Relaxed structures from a DFT study of N on O's site in amorphous In-Zn oxide (In:Zn = 2:1)

They can include metastable forms and reference structures, such as a clean host or a free molecule. Learned potentials proposed many of the starting structures, and made any amorphous part.

A periodic cell (In48NO95Zn24, charge +1), relaxed in r2SCAN:
168
Lattice="13.0111 0 0 0 13.0111 0 0 0 13.0111" pbc="T T T"
O 4.892 6.236 0.145
In 12.036 8.113 0.142
In 1.739 9.653 0.111
O 8.182 6.493 0.201
Zn 1.615 6.392 0.341
O 5.621 8.931 0.348
O 7.915 2.728 0.379
O 4.157 3.543 0.527
In 11.897 4.002 0.561
O 11.033 1.922 0.694
In 2.076 3.1 0.947
O 12.684 5.974 0.917
In 2.049 12.798 0.953
Zn 6.017 2.964 1.125
O 2.666 8.015 1.081
O 6.726 11.291 1.226
In 6.438 7.131 1.348
O 3.065 11.05 1.308
O 0.041 12.611 1.324
O 9.924 4.485 1.381
Zn 4.942 10.4 1.393
O 10.623 11.135 1.357
Zn 6.656 0.167 1.476
O 0.274 9.404 1.568
In 9.229 9.516 1.599
O 10.706 8.042 1.689
O 2.196 5.083 1.826
In 9.275 2.45 1.946
O 6.383 4.838 1.856
In 9.494 6.414 1.959
O 0.184 3.26 2.132
In 4.241 5.283 2.113
O 2.407 1.423 2.159
O 8.327 0.613 2.51
In 12.354 1.33 2.465
O 8.019 7.871 2.578
Zn 9.582 12.233 2.63
O 5.898 1.599 2.705
Zn 0.39 5.285 2.745
Zn 1.534 8.278 2.69
In 12.362 10.907 2.733
O 4.978 7.091 2.893
O 4.966 10.355 3.336
In 3.991 1.906 3.411
O 8.964 10.534 3.425
Zn 2.986 11.102 3.351
O 11.291 12.597 3.478
O 10.682 2.276 3.557
Zn 6.578 4.581 3.736
O 8.189 3.38 3.751
O 0.751 6.937 3.849
In 6.98 10.528 3.752
O 4.606 3.969 3.94
O 1.068 11.667 3.862
O 9.864 6.16 4.02
O 2.51 9.269 4.035
O 12.062 9.313 4.244
O 3.688 12.922 4.218
In 7.345 1.455 4.356
O 12.189 4.837 4.398
In 4.563 8.496 4.353
In 10.165 4.093 4.501
O 12.965 1.409 4.612
In 11.699 7.159 4.644
Zn 8.193 7.371 4.62
O 2.463 2.505 4.731
O 6.843 8.768 4.994
O 6.714 12.238 5.029
In 1.761 0.416 5.147
In 10.9 0.729 5.122
In 0.548 3.393 5.15
O 6.975 5.786 5.216
In 1.023 10.174 5.388
Zn 10.635 9.809 5.504
O 8.904 0.98 5.685
In 1.832 6.862 5.713
O 3.921 7.149 5.836
In 4.655 11.924 5.783
O 9.827 8.021 5.907
In 3.684 3.776 5.952
O 6.341 2.416 6.05
O 1.824 4.853 6.141
O 4.654 9.897 6.101
O 10.016 11.434 6.241
O 2.405 11.613 6.255
O 9.553 3.716 6.454
In 7.504 4.2 6.536
O 12.709 6.993 6.568
In 8.159 12.194 6.629
Zn 5.653 6.459 6.659
O 1.701 8.725 6.746
O 12.369 10.184 6.747
Zn 6.417 9.283 6.798
O 12.559 3.373 7.011
O 11.361 0.738 7.155
N 1.901 1.202 7.208
O 4.965 4.689 7.321
O 2.954 2.253 7.407
O 5.272 12.865 7.549
In 3.588 8.764 7.605
In 12.632 5.26 7.702
In 9.386 7.135 7.739
Zn 12.988 8.615 7.732
O 7.63 6.012 7.807
O 7.195 10.684 7.838
In 11.478 11.726 7.78
In 9.692 2.128 7.868
In 6.397 1.57 8.029
O 5.525 8 8.007
In 12.973 1.691 8.229
In 2.439 12.322 8.224
O 8.361 0.454 8.331
O 10.746 5.772 8.427
O 7.678 3.195 8.499
O 2.68 6.931 8.597
Zn 3.88 5.409 8.794
O 3.744 10.625 8.807
O 0.359 12.28 8.79
Zn 3.1 2.134 9.316
In 5.744 11.759 9.288
O 11.143 2.229 9.394
O 9.466 8.491 9.361
Zn 8.044 9.774 9.355
In 7.125 4.962 9.574
O 0.029 8.971 9.589
O 10.693 11.244 9.627
O 0.119 5.58 9.786
O 3.246 0.309 9.852
O 1.108 2.335 9.858
O 5.938 0.966 10.038
Zn 5.319 7.849 9.991
Zn 9.136 12.434 9.988
O 3.479 3.85 10.076
O 5.331 5.911 10.101
In 1.608 7.428 10.31
Zn 11.116 9.137 10.328
O 7.554 11.368 10.437
In 10.979 5.591 10.455
In 12.967 11.191 10.513
In 1.413 4.206 10.73
O 8.766 5.688 10.677
O 6.914 8.676 10.662
Zn 3.389 10.403 10.718
O 3.568 8.465 10.908
O 9.076 0.878 11.256
O 6.676 3.833 11.354
O 4.988 11.375 11.353
Zn 0.9 1.256 11.453
In 7.243 1.757 11.513
In 10.901 1.803 11.457
O 10.835 7.416 11.517
In 8.652 7.701 11.465
O 12.314 0.14 11.554
In 4.361 0.405 11.583
O 1.792 11.09 11.634
In 4.565 4.737 11.75
O 2.439 5.753 11.674
O 10.671 3.985 11.769
O 11.904 10.13 11.987
O 0.838 7.958 12.15
In 6.804 10.342 12.189
O 0.61 3.206 12.41
O 2.548 1.09 12.453
In 8.523 4.539 12.53
Zn 4.077 7.89 12.695
O 8.652 9.44 12.653
O 5.822 1.046 12.919
Zn 11.668 11.892 12.963

A periodic cell (In48NO95Zn24, charge +1), relaxed in HSE06:
168
Lattice="13.0111 0 0 0 13.0111 0 0 0 13.0111" pbc="T T T"
O 4.893 6.24 0.148
In 12.028 8.146 0.125
In 1.723 9.667 0.124
O 8.172 6.491 0.206
Zn 1.603 6.401 0.348
O 7.921 2.749 0.368
O 5.636 8.931 0.356
O 4.138 3.57 0.498
In 11.904 4.004 0.55
O 11.031 1.938 0.686
O 12.681 5.966 0.92
In 2.08 3.132 0.96
In 2.056 12.82 0.982
Zn 5.999 2.972 1.103
O 2.639 8.035 1.084
O 6.664 11.364 1.066
O 3.054 11.071 1.314
Zn 6.667 0.205 1.433
O 9.929 4.501 1.359
In 6.436 7.134 1.355
Zn 4.96 10.433 1.378
O 10.636 11.131 1.387
O 0.054 12.638 1.357
O 10.688 8.049 1.642
O 0.259 9.438 1.574
In 9.223 9.52 1.585
O 2.206 5.092 1.844
In 9.277 2.468 1.926
O 6.359 4.831 1.865
In 9.505 6.421 1.946
O 2.462 1.456 2.132
O 0.184 3.255 2.111
In 4.245 5.284 2.109
O 8.334 0.638 2.471
In 12.346 1.346 2.456
O 8.029 7.842 2.583
Zn 9.575 12.244 2.642
O 5.902 1.598 2.717
Zn 0.384 5.287 2.745
Zn 1.502 8.3 2.698
In 12.353 10.918 2.769
O 4.975 7.087 2.89
O 4.998 10.321 3.314
In 4.003 1.89 3.428
O 8.882 10.552 3.357
Zn 2.998 11.109 3.352
O 10.691 2.296 3.532
O 11.282 12.605 3.503
O 8.213 3.378 3.735
Zn 6.571 4.547 3.741
O 4.597 3.946 3.946
O 0.736 6.944 3.861
In 6.963 10.475 3.859
O 1.058 11.673 3.891
O 9.902 6.152 3.997
O 2.507 9.288 4.026
O 3.686 12.909 4.236
In 7.376 1.456 4.331
In 4.533 8.491 4.334
O 12.055 9.301 4.262
O 12.202 4.814 4.41
In 10.176 4.097 4.484
O 12.975 1.428 4.6
Zn 8.201 7.334 4.621
O 2.468 2.48 4.735
In 11.71 7.142 4.67
O 6.848 8.721 5.038
In 10.928 0.796 5.106
O 6.693 12.196 5.066
In 1.759 0.417 5.161
In 0.559 3.39 5.175
O 6.994 5.744 5.228
In 1.047 10.188 5.399
O 8.921 0.866 5.588
Zn 10.683 9.755 5.586
In 1.824 6.851 5.705
O 3.904 7.151 5.811
In 4.644 11.926 5.817
In 3.667 3.77 5.941
O 9.856 7.957 5.932
O 6.423 2.403 6.056
O 1.845 4.851 6.09
O 4.642 9.893 6.077
O 2.41 11.626 6.272
O 9.571 3.637 6.424
O 9.96 11.291 6.387
In 7.545 4.188 6.549
Zn 5.627 6.431 6.627
O 12.719 6.969 6.589
In 8.159 12.172 6.627
O 1.709 8.711 6.719
Zn 6.384 9.275 6.822
O 12.411 10.208 6.761
O 12.595 3.387 7.038
O 11.363 0.728 7.135
N 1.878 1.205 7.209
O 4.927 4.681 7.304
O 2.899 2.253 7.396
O 5.285 12.883 7.55
In 3.58 8.764 7.593
In 12.601 5.26 7.735
Zn 0.01 8.622 7.735
O 7.651 5.987 7.816
In 9.385 7.122 7.766
O 7.154 10.688 7.85
In 11.478 11.728 7.79
In 9.713 2.123 7.898
In 6.444 1.562 8.021
O 5.494 7.973 7.997
In 12.975 1.688 8.233
In 2.419 12.336 8.236
O 8.386 0.464 8.292
O 7.701 3.198 8.507
O 10.725 5.751 8.454
O 2.673 6.955 8.619
Zn 3.875 5.418 8.793
O 3.719 10.624 8.779
O 0.355 12.278 8.81
Zn 3.08 2.16 9.301
In 5.743 11.776 9.277
O 11.155 2.19 9.398
O 9.458 8.492 9.352
Zn 8.028 9.77 9.35
In 7.139 4.962 9.582
O 0.025 8.963 9.593
O 10.715 11.261 9.642
O 3.278 0.334 9.821
O 0.102 5.568 9.798
O 1.095 2.345 9.862
O 5.968 0.973 10.019
Zn 5.315 7.838 9.989
Zn 9.134 12.437 9.999
O 3.457 3.871 10.084
O 5.34 5.897 10.095
In 1.623 7.443 10.336
Zn 11.115 9.141 10.316
O 7.556 11.368 10.424
In 10.977 5.607 10.477
In 12.953 11.198 10.525
In 1.406 4.214 10.735
O 8.767 5.697 10.694
O 6.916 8.667 10.661
Zn 3.385 10.397 10.693
O 3.576 8.465 10.926
O 9.069 0.916 11.229
O 6.688 3.847 11.35
O 4.984 11.387 11.298
Zn 0.91 1.262 11.458
In 7.239 1.784 11.499
In 10.899 1.801 11.463
O 10.824 7.428 11.515
In 8.643 7.705 11.479
O 12.313 0.152 11.578
In 4.371 0.405 11.561
O 1.778 11.045 11.613
In 4.552 4.761 11.744
O 2.418 5.767 11.673
O 10.691 3.984 11.759
O 11.899 10.14 11.993
O 0.825 7.972 12.158
In 6.798 10.346 12.165
O 2.556 1.023 12.436
O 0.641 3.214 12.418
In 8.523 4.551 12.53
Zn 4.078 7.906 12.728
O 8.636 9.438 12.655
O 5.805 1.108 12.885
Zn 11.685 11.889 12.992

A periodic cell (In48NO95Zn24, net moment 1 μB), relaxed in r2SCAN:
168
Lattice="13.0111 0 0 0 13.0111 0 0 0 13.0111" pbc="T T T"
O 4.938 6.235 0.127
In 12.12 8.135 0.14
O 8.189 6.527 0.225
In 1.917 9.65 0.236
Zn 1.645 6.377 0.347
O 7.883 2.765 0.411
O 5.617 8.973 0.359
O 4.156 3.565 0.492
In 11.911 4.071 0.624
O 11.024 1.999 0.771
In 2.071 3.085 0.908
O 12.732 6.06 0.939
In 2.062 12.821 0.857
Zn 5.988 2.997 1.127
O 2.719 7.941 1.132
O 6.733 11.367 1.094
O 10.692 11.176 1.228
O 0.069 12.616 1.292
Zn 6.638 0.224 1.413
O 9.928 4.542 1.407
In 6.454 7.166 1.37
O 3.147 11.121 1.368
Zn 5.033 10.456 1.46
O 0.332 9.419 1.566
In 9.283 9.555 1.565
O 10.758 8.082 1.693
O 2.214 5.071 1.828
O 6.383 4.874 1.857
In 9.265 2.503 1.977
In 9.515 6.473 1.974
O 2.441 1.419 2.119
In 4.247 5.324 2.093
O 0.21 3.272 2.187
O 8.313 0.638 2.498
In 12.327 1.347 2.46
Zn 9.61 12.287 2.475
O 8.038 7.929 2.607
O 5.874 1.61 2.676
Zn 1.568 8.281 2.727
In 12.379 10.957 2.669
Zn 0.435 5.294 2.757
O 4.997 7.131 2.91
O 9.001 10.604 3.349
In 3.972 1.89 3.428
O 5.081 10.375 3.395
Zn 3.015 11.186 3.37
O 11.268 12.617 3.438
O 10.643 2.275 3.621
O 8.185 3.41 3.742
Zn 6.576 4.603 3.729
O 4.571 3.986 3.883
O 0.787 6.942 3.861
In 7.075 10.515 3.889
O 1.043 11.691 3.872
O 9.873 6.18 4.036
O 2.567 9.349 3.993
O 12.103 9.338 4.234
O 3.691 12.912 4.247
In 7.342 1.475 4.338
O 12.201 4.853 4.37
In 4.578 8.544 4.386
O 12.926 1.415 4.592
In 10.169 4.1 4.559
In 11.716 7.164 4.624
Zn 8.209 7.4 4.638
O 2.493 2.408 4.85
In 0.573 3.385 5.103
O 6.875 8.798 5.135
O 6.738 12.258 5.081
In 1.7 0.392 5.174
In 10.867 0.675 5.152
O 6.972 5.856 5.175
In 1.015 10.17 5.346
Zn 10.683 9.852 5.501
In 1.852 6.773 5.715
O 8.866 1.064 5.769
O 3.924 7.181 5.826
In 4.654 11.947 5.837
O 6.26 2.517 5.875
In 3.829 3.785 5.921
O 9.875 8.064 5.91
O 1.918 4.771 6.109
O 4.634 9.929 6.233
O 10.051 11.512 6.154
O 2.438 11.603 6.249
O 9.463 3.778 6.491
In 7.418 4.27 6.509
O 12.698 6.926 6.534
O 1.651 8.659 6.624
Zn 5.684 6.589 6.658
In 8.187 12.247 6.674
O 12.378 10.205 6.778
O 12.505 3.454 6.916
Zn 6.393 9.358 6.947
O 11.19 0.699 7.233
N 1.309 0.934 7.25
O 5.1 4.819 7.273
O 3.837 2.33 7.448
Zn 12.971 8.56 7.642
In 3.463 8.732 7.638
O 5.329 12.81 7.608
In 9.403 7.143 7.721
In 12.602 5.271 7.754
O 7.628 6.075 7.81
In 5.79 1.875 7.902
In 9.41 2.105 7.866
O 7.349 10.693 7.912
In 11.428 11.691 7.876
O 5.433 8.062 8.057
In 12.643 1.851 8.239
In 2.158 12.21 8.231
O 7.461 3.168 8.419
O 8.287 0.345 8.475
O 10.734 5.783 8.459
O 2.648 6.837 8.538
Zn 3.907 5.339 8.759
Zn 2.78 2.15 8.97
O 2.626 10.261 8.981
O 0.183 12.029 9.051
In 6.326 12.135 9.31
O 10.909 2.391 9.369
O 9.497 8.381 9.407
Zn 8.397 9.964 9.415
O 12.974 8.654 9.529
O 10.294 11.035 9.469
In 7.132 4.966 9.552
O 0.963 2.383 9.77
O 0.123 5.543 9.816
O 2.857 0.343 9.861
O 5.837 1.146 10.004
O 3.415 3.805 10.036
Zn 5.42 7.847 10.009
O 5.327 5.901 10.081
Zn 9.311 12.569 10.129
In 1.686 7.32 10.311
Zn 11.071 9.158 10.351
In 0.529 10.508 10.398
In 10.984 5.626 10.484
O 6.973 8.751 10.65
O 7.768 11.454 10.636
O 8.759 5.683 10.693
Zn 3.593 10.37 10.657
In 1.413 4.155 10.767
O 3.663 8.43 10.902
Zn 1.091 0.792 10.994
O 5.081 11.485 11.038
O 9.107 1.033 11.307
In 4.297 0.476 11.416
O 6.685 3.875 11.355
O 12.298 0.316 11.533
In 7.221 1.815 11.509
In 10.977 1.925 11.495
In 8.65 7.703 11.458
O 10.852 7.42 11.587
In 4.554 4.729 11.716
O 2.458 5.757 11.678
O 10.684 4.049 11.826
O 12.022 10.138 11.838
O 2.004 11.1 11.781
O 0.945 8.088 12.104
In 6.828 10.351 12.173
O 2.508 1.141 12.37
O 0.58 3.394 12.48
In 8.516 4.568 12.558
O 8.681 9.43 12.65
Zn 4.12 7.877 12.688
O 5.771 1.046 12.832
Zn 11.789 11.904 12.767

A periodic cell (In48NO95Zn24, net moment 1 μB), relaxed in HSE06:
168
Lattice="13.0111 0 0 0 13.0111 0 0 0 13.0111" pbc="T T T"
O 4.935 6.238 0.138
In 12.117 8.132 0.129
O 8.179 6.521 0.228
In 1.886 9.665 0.244
O 7.883 2.784 0.406
Zn 1.643 6.384 0.355
O 5.636 8.968 0.374
O 4.142 3.59 0.473
In 11.92 4.062 0.596
O 11.015 2.008 0.765
In 2.079 3.124 0.922
O 12.727 6.048 0.934
In 2.067 12.856 0.911
O 6.669 11.42 0.995
Zn 5.971 3 1.115
O 2.696 7.969 1.131
O 10.701 11.174 1.25
O 0.078 12.643 1.324
Zn 6.64 0.255 1.39
O 9.936 4.551 1.376
In 6.455 7.16 1.379
Zn 5.03 10.474 1.442
O 3.121 11.137 1.368
O 0.31 9.438 1.569
In 9.29 9.549 1.552
O 10.744 8.077 1.651
O 2.224 5.085 1.848
O 6.358 4.869 1.873
In 9.266 2.519 1.961
In 9.528 6.467 1.966
O 2.482 1.468 2.112
In 4.251 5.325 2.1
O 0.201 3.272 2.153
O 8.316 0.661 2.48
In 12.31 1.368 2.459
Zn 9.599 12.289 2.483
O 8.054 7.887 2.609
O 5.873 1.615 2.693
Zn 1.535 8.295 2.732
In 12.372 10.971 2.688
Zn 0.42 5.282 2.759
O 4.993 7.129 2.908
O 8.924 10.613 3.282
O 5.09 10.352 3.373
Zn 3.018 11.18 3.374
O 11.258 12.624 3.449
In 3.981 1.883 3.456
O 10.642 2.283 3.608
O 8.207 3.416 3.726
Zn 6.571 4.578 3.739
O 4.561 3.969 3.9
O 0.77 6.94 3.868
In 7.053 10.496 3.939
O 1.03 11.687 3.894
O 9.926 6.17 4.019
O 2.555 9.353 3.99
O 12.101 9.327 4.247
In 7.368 1.491 4.324
O 3.688 12.902 4.256
O 12.223 4.815 4.395
In 4.556 8.546 4.365
O 12.934 1.43 4.579
In 10.183 4.098 4.55
Zn 8.214 7.381 4.633
In 11.73 7.152 4.651
O 2.5 2.379 4.882
In 10.881 0.699 5.141
In 0.592 3.374 5.146
O 6.879 8.78 5.145
O 6.731 12.233 5.1
In 1.691 0.383 5.178
O 6.994 5.833 5.185
In 1.023 10.175 5.357
Zn 10.71 9.815 5.556
O 8.878 1.027 5.731
In 1.852 6.767 5.701
O 3.913 7.195 5.804
O 6.311 2.519 5.878
In 3.834 3.778 5.932
O 9.883 8.023 5.935
In 4.646 11.952 5.854
O 1.952 4.775 6.065
O 4.63 9.932 6.204
O 10.034 11.461 6.192
O 2.438 11.614 6.257
O 9.474 3.74 6.473
In 7.441 4.268 6.525
Zn 5.67 6.583 6.627
O 12.712 6.912 6.551
O 1.658 8.647 6.602
In 8.19 12.238 6.667
O 12.398 10.208 6.79
Zn 6.376 9.365 6.947
O 12.566 3.466 6.967
O 11.2 0.69 7.208
N 1.259 0.895 7.241
O 5.092 4.83 7.261
O 3.865 2.343 7.465
In 3.465 8.733 7.616
O 5.35 12.82 7.596
In 9.399 7.134 7.745
Zn 13.006 8.563 7.653
In 12.583 5.281 7.782
O 7.651 6.051 7.824
In 5.81 1.872 7.89
In 9.414 2.089 7.854
O 7.334 10.7 7.91
In 11.423 11.69 7.872
O 5.422 8.056 8.04
In 2.141 12.206 8.242
In 12.641 1.843 8.252
O 8.297 0.351 8.444
O 7.467 3.169 8.419
O 10.725 5.781 8.482
O 2.652 6.86 8.559
Zn 3.918 5.357 8.761
O 2.668 10.265 8.935
Zn 2.822 2.163 9.004
O 0.175 12.002 9.053
In 6.31 12.132 9.302
O 10.899 2.334 9.359
O 9.485 8.381 9.408
Zn 8.393 9.971 9.405
O 12.989 8.661 9.54
O 10.297 11.043 9.464
In 7.143 4.96 9.56
O 2.868 0.347 9.845
O 0.973 2.391 9.763
O 0.109 5.538 9.826
O 5.846 1.138 9.995
O 3.408 3.834 10.048
Zn 5.417 7.845 9.997
O 5.345 5.895 10.084
Zn 9.281 12.574 10.112
In 1.715 7.34 10.334
Zn 11.059 9.161 10.352
In 0.495 10.511 10.412
In 10.982 5.638 10.501
Zn 3.575 10.361 10.639
O 7.75 11.449 10.618
O 8.76 5.685 10.707
O 6.973 8.74 10.657
In 1.411 4.169 10.759
O 3.672 8.427 10.918
Zn 1.092 0.824 11.015
O 5.07 11.486 11.005
O 9.082 1.043 11.297
In 4.304 0.457 11.406
O 6.693 3.881 11.351
In 7.207 1.831 11.501
In 10.949 1.912 11.489
In 8.639 7.702 11.47
O 12.292 0.334 11.552
O 10.841 7.425 11.585
In 4.546 4.755 11.717
O 2.447 5.769 11.678
O 10.702 4.038 11.805
O 12.008 10.141 11.845
O 1.992 11.048 11.753
O 0.933 8.091 12.111
In 6.823 10.346 12.158
O 2.526 1.077 12.371
O 0.619 3.404 12.478
In 8.515 4.574 12.557
Zn 4.125 7.891 12.718
O 8.667 9.427 12.655
O 5.756 1.093 12.814
Zn 11.794 11.91 12.785

A periodic cell (In48NO95Zn24, charge -1), relaxed in r2SCAN:
168
Lattice="13.0111 0 0 0 13.0111 0 0 0 13.0111" pbc="T T T"
O 4.948 6.241 0.132
In 12.151 8.193 0.1
O 8.191 6.527 0.221
In 2 9.677 0.293
O 7.886 2.771 0.425
Zn 1.654 6.29 0.379
O 5.592 8.984 0.369
O 4.176 3.587 0.521
In 11.935 4.078 0.607
O 11.034 2.006 0.773
In 2.058 12.818 0.78
In 2.095 3.064 0.89
O 12.757 6.101 0.914
Zn 5.995 3.002 1.147
O 2.67 7.882 1.101
O 6.735 11.388 1.08
O 10.691 11.2 1.241
O 0.077 12.619 1.295
Zn 6.621 0.242 1.398
O 9.952 4.553 1.395
In 6.463 7.179 1.371
O 3.172 11.158 1.405
Zn 5.052 10.48 1.481
O 0.351 9.438 1.553
In 9.298 9.57 1.561
O 10.777 8.1 1.66
O 6.397 4.892 1.863
O 2.227 5.039 1.869
In 9.28 2.503 1.974
In 9.541 6.489 1.951
O 2.455 1.393 2.092
In 4.261 5.321 2.104
O 0.218 3.27 2.17
O 8.303 0.644 2.491
In 12.342 1.347 2.468
Zn 9.606 12.3 2.489
O 8.056 7.932 2.601
O 5.857 1.608 2.686
Zn 1.546 8.271 2.72
In 12.391 10.974 2.668
Zn 0.441 5.27 2.769
O 4.989 7.151 2.896
In 3.947 1.87 3.443
O 5.098 10.385 3.408
O 9.003 10.609 3.35
Zn 2.993 11.238 3.393
O 11.267 12.621 3.451
O 10.651 2.274 3.622
O 8.195 3.408 3.727
Zn 6.597 4.604 3.729
O 4.584 3.985 3.881
O 0.789 6.932 3.857
In 7.085 10.524 3.92
O 1.029 11.706 3.9
O 9.891 6.177 4.014
O 2.564 9.36 3.955
O 12.112 9.33 4.221
In 7.333 1.481 4.338
O 3.672 12.918 4.298
O 12.213 4.84 4.364
In 4.565 8.561 4.376
O 12.931 1.421 4.601
In 10.175 4.098 4.557
In 11.722 7.155 4.628
Zn 8.233 7.401 4.626
O 2.512 2.402 4.892
In 0.59 3.377 5.124
O 6.903 8.795 5.144
O 6.728 12.258 5.101
In 10.874 0.678 5.165
O 6.997 5.874 5.155
In 1.673 0.39 5.304
In 1.024 10.159 5.333
Zn 10.699 9.859 5.489
O 8.86 1.059 5.747
In 1.854 6.764 5.713
O 3.925 7.184 5.806
O 6.269 2.53 5.881
In 3.866 3.815 5.918
O 9.912 8.054 5.899
In 4.636 11.941 5.881
O 1.928 4.769 6.116
O 4.641 9.912 6.232
O 10.035 11.483 6.176
O 2.459 11.536 6.269
O 9.452 3.785 6.479
In 7.407 4.295 6.514
O 12.708 6.903 6.525
Zn 5.714 6.638 6.633
O 1.651 8.644 6.618
In 8.187 12.261 6.687
O 12.393 10.22 6.763
O 12.485 3.446 6.907
Zn 6.403 9.367 6.944
O 5.165 4.881 7.237
O 11.101 0.679 7.256
N 1.263 0.852 7.335
O 3.92 2.551 7.573
Zn 12.956 8.559 7.623
In 3.466 8.7 7.64
O 5.333 12.858 7.607
In 9.446 7.138 7.715
In 12.64 5.253 7.765
O 7.667 6.095 7.8
In 5.811 1.907 7.935
In 9.399 2.119 7.867
O 7.319 10.715 7.92
In 11.426 11.672 7.907
O 5.451 8.073 8.051
In 12.612 1.815 8.21
In 1.938 12.051 8.242
O 7.485 3.195 8.429
O 8.249 0.373 8.476
O 10.768 5.776 8.462
O 2.696 6.796 8.535
Zn 2.528 1.838 8.558
Zn 3.968 5.264 8.774
O 2.561 10.152 9.02
O 0.084 11.813 9.223
In 6.298 12.149 9.312
O 10.897 2.403 9.361
O 9.468 8.374 9.399
Zn 8.353 9.963 9.42
O 10.207 11.027 9.445
O 12.872 8.557 9.495
In 7.177 4.994 9.553
O 2.8 0.232 9.827
O 0.95 2.366 9.751
O 0.171 5.508 9.815
O 5.844 1.164 10.01
Zn 5.43 7.863 10.003
O 3.511 3.842 10.128
O 5.386 5.926 10.085
Zn 9.278 12.582 10.123
In 1.704 7.288 10.289
Zn 11.021 9.191 10.31
In 11.032 5.638 10.487
In 0.547 10.291 10.546
O 7.737 11.478 10.648
In 1.51 4.1 10.729
O 8.798 5.694 10.695
O 6.984 8.767 10.651
Zn 3.572 10.4 10.654
Zn 1.09 0.742 10.924
O 3.702 8.45 10.896
O 5.056 11.512 11.031
In 4.257 0.537 11.345
O 9.107 1.043 11.311
O 6.732 3.887 11.358
In 7.218 1.816 11.527
In 10.983 1.936 11.476
In 8.665 7.708 11.461
O 12.302 0.346 11.559
O 10.866 7.416 11.593
In 4.607 4.736 11.724
O 2.419 5.81 11.69
O 10.703 4.054 11.82
O 0.962 8.369 11.939
O 11.893 10.132 11.865
O 2.005 11.157 11.855
In 6.806 10.361 12.172
O 2.491 1.191 12.335
O 0.622 3.466 12.477
In 8.542 4.568 12.553
Zn 4.114 7.862 12.67
O 8.653 9.429 12.663
O 5.74 1.062 12.819
Zn 11.771 11.925 12.757
